Relaxed structures from a DFT study of Mo (Im-3m); in tension along [221]

They can include metastable forms, forms that only their symmetry keeps from distorting, and reference structures, such as a clean host or a free molecule. Many lattices were held, and may come from another functional.

The crystal (Mo), relaxed in r2SCAN with its tensile strain held at 1% and its other strains free:
{"group": "C2/m", "cell": {"a": 3.149, "b": 4.438, "c": 2.732, "beta": 124.69}, "sites": [["Mo", "2a", 0, 0, 0]]}

The crystal (Mo), relaxed in r2SCAN with its tensile strain held at 2.5% and its other strains free:
{"group": "C2/m", "cell": {"a": 3.147, "b": 4.414, "c": 2.736, "beta": 123.82}, "sites": [["Mo", "2a", 0, 0, 0]]}

The crystal (Mo), relaxed in r2SCAN with its tensile strain held at 5% and its other strains free:
{"group": "C2/m", "cell": {"a": 3.146, "b": 4.378, "c": 2.739, "beta": 122.32}, "sites": [["Mo", "2a", 0, 0, 0]]}

The crystal (Mo), relaxed in r2SCAN with its tensile strain held at 7.5% and its other strains free:
{"group": "C2/m", "cell": {"a": 3.147, "b": 4.347, "c": 2.739, "beta": 120.78}, "sites": [["Mo", "2a", 0, 0, 0]]}

The crystal (Mo), relaxed in r2SCAN with its tensile strain held at 10% and its other strains free:
{"group": "C2/m", "cell": {"a": 3.148, "b": 4.316, "c": 2.739, "beta": 119.24}, "sites": [["Mo", "2a", 0, 0, 0]]}

The crystal (Mo), relaxed in r2SCAN with its tensile strain held at 12.5% and its other strains free:
{"group": "C2/m", "cell": {"a": 3.148, "b": 4.293, "c": 2.736, "beta": 117.63}, "sites": [["Mo", "2a", 0, 0, 0]]}

The crystal (Mo), relaxed in r2SCAN with its tensile strain held at 15% and its other strains free:
{"group": "C2/m", "cell": {"a": 3.15, "b": 4.275, "c": 2.735, "beta": 116.04}, "sites": [["Mo", "2a", 0, 0, 0]]}

The crystal (Mo), relaxed in r2SCAN with its tensile strain held at 17.5% and its other strains free:
{"group": "C2/m", "cell": {"a": 3.152, "b": 4.26, "c": 2.737, "beta": 114.51}, "sites": [["Mo", "2a", 0, 0, 0]]}

The crystal (Mo), relaxed in r2SCAN with its tensile strain held at 20% and its other strains free:
{"group": "C2/m", "cell": {"a": 3.151, "b": 4.25, "c": 2.739, "beta": 112.92}, "sites": [["Mo", "2a", 0, 0, 0]]}

The crystal (Mo), relaxed in r2SCAN with its tensile strain held at 22.5% and its other strains free:
{"group": "C2/m", "cell": {"a": 3.15, "b": 4.244, "c": 2.736, "beta": 111.25}, "sites": [["Mo", "2a", 0, 0, 0]]}

The crystal (Mo), relaxed in r2SCAN with its tensile strain held at 27.5% and its other strains free:
{"group": "C2/m", "cell": {"a": 3.171, "b": 4.213, "c": 2.716, "beta": 107.81}, "sites": [["Mo", "2a", 0, 0, 0]]}

The crystal (Mo), relaxed in r2SCAN with its tensile strain held at 25% and its other strains free:
{"group": "C2/m", "cell": {"a": 3.159, "b": 4.227, "c": 2.731, "beta": 109.62}, "sites": [["Mo", "2a", 0, 0, 0]]}

The crystal (Mo), relaxed in PBEsol with its tensile strain held at 1% and its other strains free:
{"group": "C2/m", "cell": {"a": 3.128, "b": 4.41, "c": 2.714, "beta": 124.69}, "sites": [["Mo", "2a", 0, 0, 0]]}

The crystal (Mo), relaxed in PBEsol with its tensile strain held at 2.5% and its other strains free:
{"group": "C2/m", "cell": {"a": 3.125, "b": 4.385, "c": 2.719, "beta": 123.83}, "sites": [["Mo", "2a", 0, 0, 0]]}

The crystal (Mo), relaxed in PBEsol with its tensile strain held at 5% and its other strains free:
{"group": "C2/m", "cell": {"a": 3.124, "b": 4.348, "c": 2.724, "beta": 122.36}, "sites": [["Mo", "2a", 0, 0, 0]]}

The crystal (Mo), relaxed in PBEsol with its tensile strain held at 7.5% and its other strains free:
{"group": "C2/m", "cell": {"a": 3.124, "b": 4.316, "c": 2.723, "beta": 120.81}, "sites": [["Mo", "2a", 0, 0, 0]]}

The crystal (Mo), relaxed in PBEsol with its tensile strain held at 10% and its other strains free:
{"group": "C2/m", "cell": {"a": 3.124, "b": 4.29, "c": 2.724, "beta": 119.27}, "sites": [["Mo", "2a", 0, 0, 0]]}

The crystal (Mo), relaxed in PBEsol with its tensile strain held at 12.5% and its other strains free:
{"group": "C2/m", "cell": {"a": 3.124, "b": 4.267, "c": 2.723, "beta": 117.68}, "sites": [["Mo", "2a", 0, 0, 0]]}

The crystal (Mo), relaxed in PBEsol with its tensile strain held at 15% and its other strains free:
{"group": "C2/m", "cell": {"a": 3.124, "b": 4.248, "c": 2.718, "beta": 116.03}, "sites": [["Mo", "2a", 0, 0, 0]]}

The crystal (Mo), relaxed in PBEsol with its tensile strain held at 17.5% and its other strains free:
{"group": "C2/m", "cell": {"a": 3.124, "b": 4.235, "c": 2.72, "beta": 114.46}, "sites": [["Mo", "2a", 0, 0, 0]]}

The crystal (Mo), relaxed in PBEsol with its tensile strain held at 20% and its other strains free:
{"group": "C2/m", "cell": {"a": 3.125, "b": 4.223, "c": 2.721, "beta": 112.88}, "sites": [["Mo", "2a", 0, 0, 0]]}

The crystal (Mo), relaxed in PBEsol with its tensile strain held at 25% and its other strains free:
{"group": "C2/m", "cell": {"a": 3.138, "b": 4.194, "c": 2.708, "beta": 109.53}, "sites": [["Mo", "2a", 0, 0, 0]]}

The crystal (Mo), relaxed in PBEsol with its tensile strain held at 27.5% and its other strains free:
{"group": "C2/m", "cell": {"a": 3.159, "b": 4.167, "c": 2.691, "beta": 107.79}, "sites": [["Mo", "2a", 0, 0, 0]]}

The crystal (Mo), relaxed in PBEsol with its tensile strain held at 22.5% and its other strains free:
{"group": "C2/m", "cell": {"a": 3.13, "b": 4.209, "c": 2.719, "beta": 111.27}, "sites": [["Mo", "2a", 0, 0, 0]]}

The crystal (Mo), relaxed in PBEsol with its tensile strain held at 23.55% and its other strains free:
{"group": "C2/m", "cell": {"a": 3.133, "b": 4.202, "c": 2.716, "beta": 110.58}, "sites": [["Mo", "2a", 0, 0, 0]]}

The crystal (Mo), relaxed in RPBE with its tensile strain held at 1% and its other strains free:
{"group": "C2/m", "cell": {"a": 3.173, "b": 4.473, "c": 2.753, "beta": 124.69}, "sites": [["Mo", "2a", 0, 0, 0]]}

The crystal (Mo), relaxed in RPBE with its tensile strain held at 2.5% and its other strains free:
{"group": "C2/m", "cell": {"a": 3.171, "b": 4.449, "c": 2.758, "beta": 123.83}, "sites": [["Mo", "2a", 0, 0, 0]]}

The crystal (Mo), relaxed in RPBE with its tensile strain held at 5% and its other strains free:
{"group": "C2/m", "cell": {"a": 3.17, "b": 4.413, "c": 2.762, "beta": 122.35}, "sites": [["Mo", "2a", 0, 0, 0]]}

The crystal (Mo), relaxed in RPBE with its tensile strain held at 7.5% and its other strains free:
{"group": "C2/m", "cell": {"a": 3.17, "b": 4.381, "c": 2.763, "beta": 120.81}, "sites": [["Mo", "2a", 0, 0, 0]]}

The crystal (Mo), relaxed in RPBE with its tensile strain held at 10% and its other strains free:
{"group": "C2/m", "cell": {"a": 3.171, "b": 4.354, "c": 2.763, "beta": 119.27}, "sites": [["Mo", "2a", 0, 0, 0]]}

The crystal (Mo), relaxed in RPBE with its tensile strain held at 12.5% and its other strains free:
{"group": "C2/m", "cell": {"a": 3.17, "b": 4.331, "c": 2.763, "beta": 117.7}, "sites": [["Mo", "2a", 0, 0, 0]]}

The crystal (Mo), relaxed in RPBE with its tensile strain held at 15% and its other strains free:
{"group": "C2/m", "cell": {"a": 3.17, "b": 4.313, "c": 2.762, "beta": 116.12}, "sites": [["Mo", "2a", 0, 0, 0]]}

The crystal (Mo), relaxed in RPBE with its tensile strain held at 17.5% and its other strains free:
{"group": "C2/m", "cell": {"a": 3.171, "b": 4.299, "c": 2.762, "beta": 114.53}, "sites": [["Mo", "2a", 0, 0, 0]]}

The crystal (Mo), relaxed in RPBE with its tensile strain held at 20% and its other strains free:
{"group": "C2/m", "cell": {"a": 3.172, "b": 4.288, "c": 2.765, "beta": 112.97}, "sites": [["Mo", "2a", 0, 0, 0]]}

The crystal (Mo), relaxed in RPBE with its tensile strain held at 22.5% and its other strains free:
{"group": "C2/m", "cell": {"a": 3.172, "b": 4.28, "c": 2.765, "beta": 111.36}, "sites": [["Mo", "2a", 0, 0, 0]]}

The crystal (Mo), relaxed in RPBE with its tensile strain held at 27.5% and its other strains free:
{"group": "C2/m", "cell": {"a": 3.204, "b": 4.24, "c": 2.739, "beta": 107.93}, "sites": [["Mo", "2a", 0, 0, 0]]}

The crystal (Mo), relaxed in RPBE with its tensile strain held at 25% and its other strains free:
{"group": "C2/m", "cell": {"a": 3.184, "b": 4.262, "c": 2.754, "beta": 109.65}, "sites": [["Mo", "2a", 0, 0, 0]]}
